Relaxed structures: amorphous Sn58Si22Hf14In6 oxide

A learned potential made each cell by melting and quenching, and DFT then relaxed it at 0 K.

A cell of the glass, with its volume free (Hf5In2O65Si7Sn19), relaxed in r2SCAN+rVV10:
98
Lattice="10.7662 0 0 0 10.7662 0 0 0 10.7662" pbc="T T T"
O 6.572 3.088 0.094
O 9.891 6.32 0.075
O 8.59 1.609 0.281
O 2.391 6.633 0.269
O 10.276 9.224 0.703
O 0.913 1.51 0.808
Sn 6.127 6.58 0.818
Sn 6.599 1.188 0.92
Sn 9.899 0.313 1.044
O 3.059 9.064 1.175
O 4.654 1.809 1.251
O 1.405 4.424 1.28
O 9.042 4.053 1.458
O 8 7.741 1.463
O 7.766 10.459 1.547
O 4.152 4.348 1.759
O 4.624 7.066 2.042
Sn 9.173 6.038 2.118
Sn 0.828 2.873 2.346
O 7.036 5.521 2.289
In 2.665 5.904 2.257
Si 4.074 8.614 2.387
O 5.364 9.564 2.505
O 10.041 1.517 2.678
O 6.788 2.201 2.733
O 0.339 6.551 2.675
Sn 4.767 2.84 3.035
Sn 7.361 9.191 3.037
O 2.581 2.553 3.214
Sn 8.644 2.843 3.333
O 3.044 8.081 3.544
O 10.445 3.943 3.618
O 9.164 9.896 3.776
O 8.976 6.178 4.156
O 6.878 7.727 4.164
O 1.875 10.516 4.239
O 4.484 1.274 4.317
O 5.137 4.375 4.293
O 2.281 5.538 4.254
Hf 6.827 5.797 4.489
Sn 0.195 5.864 4.582
O 7.783 3.945 4.698
O 7.007 10.431 4.796
Sn 2.481 1.475 4.922
Si 8.636 0.031 5.014
O 8.595 1.65 5.032
Sn 2.147 8.837 5.14
O 4.994 6.642 5.345
O 0.662 2.074 5.372
Sn 3.706 5.107 5.553
O 4.457 9.319 5.598
O 0.601 7.645 5.722
Sn 5.434 0.337 5.781
O 3.15 3.206 5.856
O 0.6 4.764 6.164
Si 4.628 7.879 6.349
O 9.25 10.273 6.414
Si 0.35 3.203 6.487
O 7.025 5.269 6.5
O 3.036 7.492 6.609
O 6.092 2.08 6.747
Hf 7.783 3.327 6.663
O 3.484 0.853 6.779
O 9.658 3.022 7.095
O 1.696 9.767 7.085
O 4.233 4.862 7.515
O 5.717 7.756 7.556
O 6.281 10.58 7.57
O 1.357 2.789 7.75
Sn 3.408 2.993 7.827
Sn 1.021 7.92 7.841
Si 2.872 10.543 7.971
In 6.196 5.744 8.341
Sn 9.084 10.644 8.286
Si 6.23 1.293 8.421
O 4.109 9.648 8.358
O 7.864 1.648 8.45
O 1.05 6.107 8.531
O 9.998 8.558 8.535
O 7.767 4.308 8.657
O 4.997 2.383 8.893
O 2.525 0.848 9.111
Hf 5.874 9.123 9.13
O 10.461 0.581 9.448
O 2.036 8.658 9.449
O 7.91 9.606 9.506
Sn 1.038 2.047 9.647
O 2.695 3.52 9.769
O 7.114 7.235 9.842
O 5.971 0.386 9.897
O 10.521 3.632 9.878
O 5.293 5.326 10.232
Sn 8.499 3.446 10.287
Hf 0.849 5.35 10.289
O 4.645 7.998 10.306
Sn 9.043 8.123 10.337
Si 2.998 8.122 10.61
Hf 4.561 3.51 10.757

A cell of the glass, with its volume free (Hf4In2O67Si8Sn20), relaxed in r2SCAN+rVV10:
101
Lattice="10.9916 0 0 0 10.9916 0 0 0 10.9916" pbc="T T T"
Si 5.957 8.178 0.222
O 2.704 9.815 0.206
Sn 1.708 0.648 0.31
O 10.756 4.365 0.336
O 7.691 1.303 0.521
O 2.247 6.204 0.696
Sn 5.779 0.614 0.816
O 6.168 9.668 0.774
Sn 8.944 3.489 0.873
O 9.675 10.07 1.024
Sn 5.387 4.556 1.051
O 5.227 2.527 1.263
Sn 1.59 4.443 1.312
O 6.099 7.005 1.332
O 1.818 2.356 1.427
O 3.964 0.359 1.82
O 9.79 2.041 1.961
Sn 8.681 0.398 2.14
O 3.497 4.268 2.147
O 1.325 8.282 2.247
O 1.231 10.941 2.151
Sn 2.82 9.59 2.311
O 8.715 4.608 2.462
Sn 3.707 2.304 2.643
O 6.861 0.315 2.891
O 5.953 4.893 2.924
Sn 10.749 9.236 2.88
O 0.351 4.058 2.983
O 4.29 8.356 2.97
O 8.776 8.817 3.104
Sn 5.61 6.772 3.239
In 0.363 1.802 3.418
Si 9.995 4.931 3.391
O 10.399 6.499 3.351
O 10.059 0.037 3.579
O 2.309 2.096 4.069
O 4.929 1.685 4.201
O 6.522 8.196 4.333
O 2.903 10.08 4.33
Si 8.094 8.627 4.552
O 0.353 8.726 4.807
Sn 6.595 0.747 4.87
O 7.826 2.255 4.975
O 9.616 4.737 5.018
O 4.544 6.732 5.004
Sn 4.325 8.77 5.008
O 1.429 5.742 5.312
Sn 10.722 6.797 5.306
In 3.347 0.902 5.374
O 7.957 10.09 5.375
O 10.749 1.947 5.491
O 8.858 7.597 5.516
O 5.19 10.411 5.8
O 4.148 4.112 5.972
Sn 9.065 3.113 6.229
Sn 3.141 5.881 6.195
O 2.96 8.226 6.401
Sn 1.261 9.29 6.495
O 1.931 0.224 6.753
O 4.608 1.6 6.954
O 0.279 7.568 7.138
O 10.67 10.298 7.247
Hf 0.321 1.418 7.33
Si 4.305 3.202 7.285
O 7.111 0.632 7.396
O 10.64 3.548 7.383
Hf 8.635 10.194 7.368
O 9.331 1.277 7.674
O 2.754 3.007 7.838
O 6.657 6.449 7.913
O 6.527 9.203 7.903
O 7.806 3.402 7.958
O 3.674 5.811 8.047
Hf 5.284 10.906 7.998
O 8.758 8.212 8.119
O 5.29 3.497 8.506
Si 7.197 7.847 8.508
O 3.754 9.948 8.753
Sn 10.416 7.129 8.887
Sn 6.678 4.824 9.027
O 0.836 5.676 9.076
Hf 7.855 1.58 9.192
O 0.825 2.384 9.248
O 9.142 5.588 9.155
Sn 10.563 4.107 9.289
O 2.175 7.922 9.346
Si 2.423 2.712 9.392
O 8.742 10.597 9.499
O 5.935 0.784 9.716
Sn 2.83 6.02 9.798
Si 3.244 8.96 9.907
O 3.073 1.384 10.032
O 0.265 0.037 10.106
O 9.289 2.695 10.054
O 7.095 7.802 10.12
O 10.442 8.505 10.229
O 2.584 3.998 10.336
O 4.98 5.417 10.321
Si 10.01 10.034 10.412
O 4.485 8.078 10.503
O 7.182 4.152 10.952

A cell of the glass, with its volume free (Hf5In2O65Si7Sn19), relaxed in r2SCAN+rVV10:
98
Lattice="10.623 0 0 0 10.623 0 0 0 10.623" pbc="T T T"
O 4.393 7.358 0.095
O 3.882 0.807 0.336
Si 6.701 3.6 0.305
Sn 6.554 7.252 0.276
O 0.163 8.335 0.251
O 7.795 0.723 0.437
O 1.37 4.971 0.523
O 5.831 9.323 0.723
O 8.845 6.543 0.777
Sn 3.84 9.374 0.838
O 8.185 3.68 0.991
O 0.464 2.68 1.105
O 4.162 4.887 1.101
Hf 1.911 1.054 1.174
In 9.191 1.846 1.358
O 5.717 2.907 1.408
Si 7.021 10.275 1.35
O 8.023 8.957 1.536
O 0.017 0.224 1.807
O 2.929 2.759 1.975
Si 4.364 3.523 1.982
Sn 9.91 9.006 2.04
O 6.401 6.437 2.103
Sn 8.262 5.508 2.376
O 3.583 8.116 2.442
O 2.76 10.39 2.479
O 6.429 0.497 2.597
Hf 1.312 4.075 2.636
O 10.197 5.08 2.844
O 2.416 5.657 2.829
Hf 4.316 6.275 2.804
O 0.62 7.904 3.005
O 8.963 1.968 3.515
O 4.647 4.164 3.468
O 7.407 4.229 3.562
O 8.768 6.894 3.923
Sn 2.315 8.829 3.874
O 6.249 8.769 3.879
O 9.14 9.769 3.9
O 1.134 2.026 3.962
O 4.336 1.572 4.325
Sn 5.553 10.579 4.263
Si 8.104 3.072 4.423
Sn 0.08 6.361 4.496
Sn 10.218 0.72 4.565
O 4.327 6.765 4.647
O 1.178 4.61 4.752
Sn 7.814 8.386 4.929
O 1.253 10.258 4.906
O 6.835 2.231 5.034
O 3.754 9.793 4.996
Sn 2.553 1.19 5.236
Sn 5.073 3.233 5.251
O 1.522 7.584 5.314
O 9.211 3.679 5.409
O 3.051 3.195 5.731
O 5.827 4.828 6.131
Si 1.925 4.294 6.173
O 6.086 10.521 6.207
O 9.104 8.53 6.381
O 10.155 0.994 6.547
O 10.442 5.972 6.516
Sn 4.792 6.54 6.513
O 6.63 7.511 6.463
O 2.702 5.584 6.764
O 2.955 0.826 7.192
In 4.236 9.753 7.156
O 5.112 2.604 7.348
O 0.99 3.612 7.315
Sn 1.404 7.181 7.336
Hf 9.506 4.017 7.362
O 3.644 7.874 7.396
O 7.738 2.95 7.469
Sn 6.652 1.229 7.685
O 8.027 5.433 7.844
Sn 8.275 7.437 7.816
O 8.214 0.203 8.147
Si 9.719 0.8 8.128
Sn 6.347 4.302 8.131
O 1.493 8.968 8.175
O 4.888 5.668 8.41
O 5.154 0.259 8.704
O 10.081 7.427 8.686
O 9.922 2.312 8.754
Sn 3.729 1.7 9.001
O 1.836 6.483 9.229
O 7.082 8.043 9.242
O 3.155 3.666 9.346
O 10.155 4.702 9.275
O 10.404 10.477 9.276
O 6.31 2.778 9.571
Si 0.807 9.284 9.6
Sn 0.973 3.38 9.664
O 1.808 1.587 9.757
Hf 3.506 5.638 9.918
O 6.481 5.131 10.33
Sn 10.594 6.336 10.328
O 2.059 9.785 10.573

A cell of the glass, with its volume free (Hf5In2O65Si7Sn19), relaxed in r2SCAN+rVV10:
98
Lattice="10.7908 0 0 0 10.7908 0 0 0 10.7908" pbc="T T T"
Si 9.045 1.991 0.045
O 10.675 6.306 0.023
Sn 5.591 7.087 0.02
O 8.092 5.088 0.224
O 2.898 1.683 0.335
In 3.776 4.177 0.29
Sn 8.874 7.052 0.311
Sn 7.183 10.219 0.308
O 7.741 2.52 0.745
Si 2.659 8.491 0.702
O 10.493 1.69 0.783
O 6.803 8.361 1.052
O 2.686 10.039 1.1
O 4.069 7.803 1.162
Sn 1.087 5.639 1.349
O 1.207 3.624 1.407
O 1.512 7.785 1.609
Si 2.984 0.707 1.677
O 5.133 3.449 1.676
O 5.938 5.909 1.712
O 3.066 5.445 1.803
Hf 7.263 4.092 1.912
O 4.446 0.904 2.311
O 9.386 4.233 2.335
O 8.824 7.16 2.334
O 7.367 10.429 2.337
O 1.844 1.192 2.721
Si 5.072 2.307 2.83
Hf 10.729 2.684 2.847
O 9.303 1.44 2.862
Sn 4.414 6.546 2.953
O 6.667 2.309 3.088
O 0.447 6.005 3.198
Hf 7.38 8.468 3.171
O 5.405 8.294 3.58
Sn 1.057 7.834 3.69
O 7.43 4.65 3.821
O 0.429 9.659 3.815
Sn 7.828 0.949 4.017
Hf 9.28 5.632 3.964
O 4.226 2.767 4.114
O 2.9 7.346 4.149
O 7.681 7.032 4.535
O 3.422 9.98 4.547
Sn 1.785 0.238 4.576
O 10.405 3.904 4.613
O 8.331 9.782 4.6
O 0.427 1.709 4.683
O 4.918 6.08 4.854
O 10.436 7.435 5.201
O 6.196 0.939 5.292
Sn 4.276 8.396 5.375
Sn 6.74 5.481 5.536
O 8.761 1.994 5.62
Si 10.239 2.635 5.657
Sn 9.774 9.252 5.948
Hf 4.652 2.258 5.971
O 8.794 5.275 6.024
O 2.762 1.327 6.155
O 0.81 10.249 6.241
O 6.033 3.725 6.368
O 5.832 9.066 6.516
O 8.402 7.875 6.935
In 6.94 0.128 7.068
O 0.303 2.732 7.076
O 0.978 5.674 7.064
O 3.222 8.155 7.138
O 3.682 3.893 7.163
Sn 9.965 6.51 7.188
O 9.037 10.68 7.201
O 6.029 6.173 7.338
Sn 1.557 0.604 7.653
O 5.295 1.249 7.718
Sn 1.793 4.066 7.745
O 10.587 8.442 7.909
Sn 6.701 7.959 7.977
Sn 5.452 4.411 8.258
Si 3.444 8.707 8.63
O 3.184 10.374 8.609
O 2.271 2.133 8.731
O 7.274 3.838 8.805
O 9.328 5.633 8.819
O 7.32 9.69 8.897
Sn 9.583 9.875 9.004
O 0.355 0.384 9.218
O 4.951 8.316 9.182
Sn 4.32 1.147 9.45
Si 8.536 4.456 9.534
O 4.761 3.053 9.647
O 7.279 7.038 9.698
O 9.617 3.179 9.8
O 1.846 4.335 9.817
O 4.697 5.597 9.806
O 2.479 8.238 9.892
O 8.551 0.635 10.106
Sn 1.099 2.501 10.414
O 5.385 0.101 10.683
O 9.181 9.015 10.77

A cell of the glass, with its volume free (Hf4In2O67Si8Sn20), relaxed in r2SCAN+rVV10:
101
Lattice="11.0914 0 0 0 11.0914 0 0 0 11.0914" pbc="T T T"
Si 3.358 9.799 0.044
O 6.225 4.209 0.414
Sn 9.486 8.967 0.542
O 4.159 8.484 0.612
Sn 7.135 5.984 0.799
O 10.808 10.874 0.813
O 7.817 7.869 1.009
O 2.452 10.482 1.172
O 4.259 2.769 1.429
O 11.029 5.187 1.433
O 8.357 1.739 1.561
Sn 1.828 5.328 1.616
Sn 6.257 2.459 1.654
O 10.456 7.758 1.748
Si 1.022 10.814 1.825
O 3.791 5.602 1.901
O 8.108 4.807 1.999
O 1.93 7.359 2.115
O 8.677 9.924 2.2
Sn 4.137 7.631 2.391
O 6.075 6.596 2.504
O 1.328 1.046 2.667
O 2.093 3.593 2.701
Si 0.548 8.047 2.766
Sn 9.864 4.694 2.906
O 0.746 9.633 2.891
O 6.363 0.87 3.018
O 10.617 2.821 3.027
In 7.335 8.432 2.961
O 5.321 9.229 3.009
Sn 8.352 0.48 3.208
Si 1.083 2.467 3.308
O 5.965 3.645 3.301
In 3.98 4.212 3.679
O 8.958 6.372 3.804
O 8.486 3.614 4.14
Hf 7.132 5.186 4.059
O 0.366 7.312 4.217
O 3.568 7.682 4.333
Sn 5.422 10.711 4.402
O 7.453 10.099 4.499
O 9.578 0.864 4.65
O 2.361 5.233 4.731
O 3.731 0.495 4.872
O 10.726 4.667 4.904
O 6.964 7.459 4.887
O 1.12 2.505 4.953
O 5.283 5.347 4.984
Hf 9.923 2.696 5.259
O 1.389 9.379 5.425
Sn 9.916 6.471 5.598
Sn 5.056 7.258 5.664
Hf 1.927 7.443 5.673
O 6.081 1.043 5.959
O 8.097 5.31 6.053
O 5.421 9.26 6.062
Hf 1.445 4.237 6.168
Sn 7.486 9.007 6.244
O 3.652 3.299 6.269
O 9.365 8.192 6.511
Sn 4.174 1.362 6.631
O 8.317 2.744 6.613
O 0.584 6.19 6.636
O 3.485 6.517 6.771
O 10.929 3.117 7.107
Sn 1.395 10.346 7.095
Si 7.722 4.22 7.213
O 8.31 10.635 7.192
O 5.953 6.34 7.279
O 6.197 3.689 7.474
Sn 4.468 4.803 7.487
O 2.645 0.649 7.637
Sn 7.345 1.236 7.576
O 2.091 8.489 7.594
O 2.364 4.483 8.106
O 10.881 10.585 8.14
O 7.35 8.559 8.259
O 5.561 0.822 8.426
O 8.601 4.569 8.5
Sn 9.336 9.377 8.547
Sn 10.107 3.379 8.937
O 4.367 8.26 8.941
Sn 6.001 7.237 9.024
Si 2.758 8.104 9.021
O 8.603 1.789 9.081
O 0.12 4.956 9.414
Si 1.678 5.201 9.414
O 4.668 5.371 9.436
O 2.115 6.741 9.563
O 4.139 2.455 9.664
O 10.085 8.179 9.902
Si 5.064 1.146 9.985
O 7.346 6.331 10.008
O 2.297 9.305 10.006
O 8.659 10.385 10.328
O 4.334 10.91 10.52
O 10.612 2.468 10.617
Sn 9.273 1.083 10.947
Sn 4.313 3.985 10.913
O 2.321 4.568 10.851
O 6.32 1.461 10.953

A cell of the glass, with its volume free (Hf5In2O65Si7Sn19), relaxed in r2SCAN+rVV10:
98
Lattice="10.8495 0 0 0 10.8495 0 0 0 10.8495" pbc="T T T"
Sn 2.77 2.023 0.075
O 2.643 7.141 0.05
O 6.526 7.394 0.107
O 0.511 5.868 0.203
Sn 4.524 7.525 0.209
O 1.002 3.076 0.389
O 6.431 4.405 0.576
In 8.635 10.623 0.747
O 6.506 10.451 0.872
O 4.373 2.634 1.063
Si 5.935 2.914 1.105
Si 1.618 6.633 1.159
O 2.339 0.572 1.299
Sn 10.088 2.794 1.268
O 9.869 9.154 1.307
O 8.837 6.294 1.439
O 4.228 8.933 1.636
O 4.828 6.12 1.738
Sn 6.914 6.179 1.73
O 1.197 7.989 2.022
O 9.282 1.252 2.191
O 2.145 5.512 2.167
O 6.56 2.69 2.608
Si 10.68 8.768 2.613
Hf 2.717 10.075 2.559
Sn 6.045 9.572 2.65
O 10.767 3.698 2.91
O 6.642 7.709 3.068
O 7.836 10.28 3.123
O 4.585 10.841 3.205
Sn 3.726 5.459 3.291
O 0.675 10.042 3.304
O 7.081 5.175 3.403
O 3.823 3.565 3.676
Si 7.129 3.656 3.833
O 9.929 7.944 3.77
Sn 8.617 0.891 4.148
O 8.626 3.009 4.09
O 2.495 0.665 4.337
Si 10.436 3.309 4.442
O 3.123 8.889 4.44
O 1.722 6.545 4.646
O 10.493 1.673 4.772
O 4.599 6.304 4.821
O 5.97 9.306 4.901
O 1.333 3.577 5.132
Sn 6.24 7.312 5.141
Sn 3.078 2.547 5.173
Sn 4.381 10.452 5.183
Sn 0.747 0.032 5.276
O 6.413 3.645 5.256
Si 2.202 7.935 5.394
O 9.586 10.286 5.494
O 10.045 4.435 5.593
O 8.052 6.687 5.648
O 4.718 1.461 5.706
Sn 9.56 8.181 5.689
O 7.538 1.109 5.847
O 0.956 8.926 5.859
Sn 0.963 5.382 6.102
O 4.006 3.559 6.704
O 10.46 6.743 6.707
O 2.896 7.287 6.684
O 1.819 0.943 6.763
Hf 6.069 2.586 6.858
In 8.787 5.269 7.123
O 4.062 10.004 7.077
O 5.892 7.605 7.207
O 8.266 8.838 7.183
Hf 8.236 10.814 7.42
O 7.929 3.382 7.686
O 1.878 5.053 7.84
Sn 4.072 8.137 7.999
O 10.039 0.407 8.052
O 6.441 0.926 8.061
Sn 3.866 4.668 8.341
Sn 2.611 10.817 8.324
O 0.022 2.827 8.538
O 5.584 3.676 8.642
O 10.165 5.337 8.817
O 7.608 5.823 9.019
Hf 7.241 7.999 8.963
O 2.514 8.995 8.96
O 4.399 6.423 9.121
Si 10.692 1.367 9.17
O 7.679 10.107 9.405
Sn 0.863 4.315 9.534
O 5.258 8.995 9.517
O 1.371 0.892 9.607
O 3.979 0.89 9.597
Hf 7.411 3.837 9.593
O 9.067 7.967 9.653
O 2.835 3.712 9.75
Sn 5.889 0.196 9.879
O 9.755 1.3 10.517
Sn 9.443 6.25 10.456
O 6.686 2.055 10.715
O 9.093 3.958 10.827
